Relaxed structures from a DFT study of O at the asymmetric 104° grain boundary (2 -3 5)/(-1 0 -1) in MnP-type NiSi

They can include metastable forms and reference structures, such as a clean host or a free molecule. Learned potentials proposed many of the starting structures, and made any amorphous part.

The guest in the perfect crystal (Ni72OSi72), relaxed in r2SCAN:
145
Lattice="12.5625 0 0 3.4663 12.0748 0 0.1865 -5.8063 11.2966" pbc="T T T"
Si 13.417 11.343 0.343
Si 12.644 1.276 0.366
Si 2.752 3.275 0.357
Si 5.424 5.307 0.364
Si 8.102 7.313 0.362
Si 10.757 9.337 0.352
Si 3.522 7.718 0.904
Si 5.443 -0.277 0.973
Si 8.115 1.739 1.003
Si 10.79 3.75 1.003
Si 13.443 5.762 0.975
Si 6.194 9.808 0.966
Ni 7.719 -0.525 1.136
Ni 13.073 3.499 1.148
Ni 3.158 5.478 1.13
Ni 5.853 7.504 1.115
Ni 8.496 9.526 1.143
Ni 14.683 9.559 1.141
Ni 1.396 -0.482 1.205
Ni 4.09 1.535 1.199
Ni 10.4 1.483 1.151
Ni 6.759 3.545 1.219
Ni 9.438 5.558 1.213
Ni 12.093 7.568 1.19
Ni 4.188 9.255 2.355
Ni 14.381 7.286 2.536
Ni 3.778 -0.717 2.559
Ni 9.933 -0.711 2.611
Ni 6.374 1.257 2.564
Ni 12.628 1.304 2.626
Ni 2.734 3.297 2.623
Ni 9.06 3.261 2.574
Ni 5.397 5.324 2.63
Ni 11.75 5.272 2.57
Ni 8.137 7.319 2.63
Ni 10.768 9.347 2.619
Si 12.2 -0.955 2.774
Si 2.351 1.022 2.762
Si 5.017 3.055 2.787
Si 7.71 5.053 2.781
Si 10.415 7.071 2.789
Si 13.037 9.091 2.783
Si 7.702 -0.503 3.399
Si 10.38 1.494 3.413
Si 13.063 3.506 3.415
Si 3.159 5.525 3.393
Si 8.595 9.521 3.407
Si 6.063 7.37 3.505
O 5.554 8.988 3.575
Si 5.242 0.04 4.15
Si 7.883 2.03 4.126
Si 10.571 4.041 4.126
Si 13.26 6.049 4.132
Si 3.225 8.063 4.138
Si 2.974 -1.905 4.321
Si 10.527 -1.533 4.753
Si 13.217 0.44 4.754
Si 3.357 2.493 4.75
Si 6.025 4.504 4.769
Si 8.782 6.476 4.78
Si 11.371 8.534 4.759
Ni 12.735 -1.787 4.946
Ni 2.94 0.24 4.928
Ni 5.643 2.241 4.916
Ni 8.312 4.241 4.912
Ni 11.039 6.257 4.923
Ni 13.622 8.265 4.935
Ni 6.582 -1.731 4.99
Ni 9.198 0.269 4.969
Ni 11.89 2.268 4.965
Ni 14.571 4.288 4.969
Ni 4.663 6.314 4.951
Ni 7.569 8.29 5.118
Ni 1.623 1.993 6.324
Ni 4.301 4.016 6.328
Ni 6.992 6.035 6.332
Ni 8.849 -2.021 6.356
Ni 5.208 0.032 6.407
Ni 11.495 -0.006 6.358
Ni 7.875 2.049 6.392
Ni 10.552 4.061 6.386
Ni 13.234 6.063 6.402
Ni 9.738 8.043 6.387
Ni 15.912 8.081 6.385
Ni 2.592 -1.962 6.481
Si 10.155 1.795 6.543
Si 12.834 3.798 6.536
Si 2.953 5.815 6.549
Si 5.645 7.842 6.543
Si 4.903 -2.231 6.632
Si 7.498 -0.215 6.57
Si 12.853 -1.783 7.18
Si 2.954 0.261 7.201
Si 5.631 2.256 7.176
Si 8.307 4.261 7.176
Si 11.005 6.267 7.197
Si 13.66 8.281 7.192
Si 7.73 -3.26 7.936
Si 10.365 -1.259 7.911
Si 13.019 0.759 7.885
Si 3.134 2.782 7.876
Si 5.814 4.798 7.877
Si 8.499 6.814 7.89
Si 8.492 1.235 8.523
Si 11.159 3.237 8.514
Si 13.853 5.238 8.524
Si 3.96 7.254 8.516
Si 3.178 -2.814 8.571
Si 5.838 -0.779 8.557
Ni 5.473 -3.061 8.718
Ni 11.7 -3.022 8.744
Ni 1.797 -1.011 8.737
Ni 8.124 -1.035 8.697
Ni 4.477 1.021 8.735
Ni 10.776 0.968 8.674
Ni 7.136 3.033 8.731
Ni 13.445 2.974 8.655
Ni 3.571 4.991 8.677
Ni 9.809 5.039 8.736
Ni 6.242 7.003 8.674
Ni 12.511 7.041 8.757
Ni 1.425 -3.298 10.101
Ni 4.105 -1.278 10.109
Ni 6.782 0.741 10.103
Ni 13.011 0.771 10.144
Ni 3.113 2.787 10.131
Ni 9.434 2.754 10.098
Ni 5.792 4.812 10.138
Ni 12.096 4.767 10.08
Ni 14.794 6.769 10.104
Ni 7.695 -3.244 10.181
Ni 10.355 -1.232 10.172
Ni 8.469 6.819 10.155
Si 9.977 -3.502 10.326
Si 12.637 -1.498 10.312
Si 2.735 0.513 10.289
Si 5.415 2.544 10.307
Si 8.074 4.555 10.31
Si 10.753 6.57 10.31
Si 2.757 -5.06 10.945
Si 10.769 0.99 10.935
Si 13.404 2.993 10.9
Si 3.547 4.993 10.946
Si 5.444 -3.035 10.963
Si 8.109 -1.026 10.957
